Relaxed structures from a DFT study of the aqueous cleavage of the Ga-O bond of GaF2(H2O)-OGa(OH)2(H2O) (a cluster model of Ga2O3) by HF; 3 further explicit waters

They can include metastable forms and fragments. Learned potentials proposed many of the starting structures.

The reactants' complex (3 F, 2 Ga, 13 H and 8 O atoms, singlet), relaxed in B3LYP-D4 in a continuum of water:
26
pbc="F F F"
O -0.913 -3.221 0.969
Ga 0.209 -1.906 0.365
O 0.333 -1.748 -1.492
O 1.878 -1.962 1.179
O -0.434 -0.161 0.839
Ga 0.581 1.409 1.147
O 1.993 0.389 2.181
F 1.834 1.695 -0.184
F 0.324 2.453 2.617
F -1.297 1.746 -2.158
O -0.679 2.625 0.135
O 0.82 0.55 -2.315
O -2.664 0.147 -0.56
H -1.63 -3.393 0.341
H 0.637 -0.445 -1.994
H 1.966 -2.697 1.804
H 2.045 -0.586 1.872
H 1.811 0.372 3.135
H 1.339 0.982 -1.584
H -2.885 -0.706 -0.964
H -1.499 2.838 0.611
H -0.949 2.321 -0.794
H -0.102 1.05 -2.312
H 0.859 -2.446 -1.912
H -2.272 0.692 -1.287
H -1.304 0.003 0.361

The products' complex (3 F, 2 Ga, 13 H and 8 O atoms, singlet), relaxed in B3LYP-D4 in a continuum of water:
26
pbc="F F F"
O -2.511 -1.555 0.125
Ga -1.262 -1.362 -1.228
O -1.255 -2.468 -2.681
O 0.432 -1.798 -0.378
O -1.297 0.475 -1.508
Ga -0.101 0.795 2.132
O -0.161 1.693 0.413
F 0.293 -1.018 2.115
F -0.618 1.766 3.587
F 1.72 1.24 2.351
O -2.033 0.229 1.915
O 2.486 1.817 -0.097
O 2.476 -0.587 -1.411
H -2.553 -2.452 0.489
H -2.021 -2.317 -3.255
H 1.238 -1.331 -0.791
H 0.428 -1.569 0.59
H -0.651 1.212 -0.362
H 2.5 1.651 0.875
H 2.537 0.309 -0.997
H -2.243 -0.489 1.217
H -2.662 0.955 1.781
H 3.057 2.582 -0.261
H 0.749 1.904 0.078
H 2.332 -0.423 -2.357
H -0.879 0.74 -2.341

An intermediate (3 F, 2 Ga, 13 H and 8 O atoms, singlet), relaxed in B3LYP-D4 in a continuum of water:
26
pbc="F F F"
O 1.105 1.209 -1.004
Ga 1.442 -0.667 -0.812
O 3.229 -1.008 -0.687
O 0.414 -1.43 -2.126
O 0.806 -1.058 0.95
Ga -0.621 -0.254 1.981
O -1.971 -1.365 0.921
F -1.606 1.213 1.455
F -1.101 -1.183 3.475
F 0.629 0.844 2.879
O 1.931 2.382 1.159
O -1.413 1.764 -1.165
O -2.11 -0.848 -1.65
H 0.117 1.449 -1.124
H 3.657 -1.03 -1.556
H 1.569 -1.212 1.532
H 0.612 -2.372 -2.247
H -1.813 -2.321 0.992
H -2.068 -1.171 -0.064
H 1.455 1.869 1.86
H 1.637 3.3 1.262
H 1.432 1.729 -0.193
H -1.793 0.92 -1.502
H -1.583 1.707 -0.198
H -2.757 -1.312 -2.202
H -1.2 -1.152 -1.936
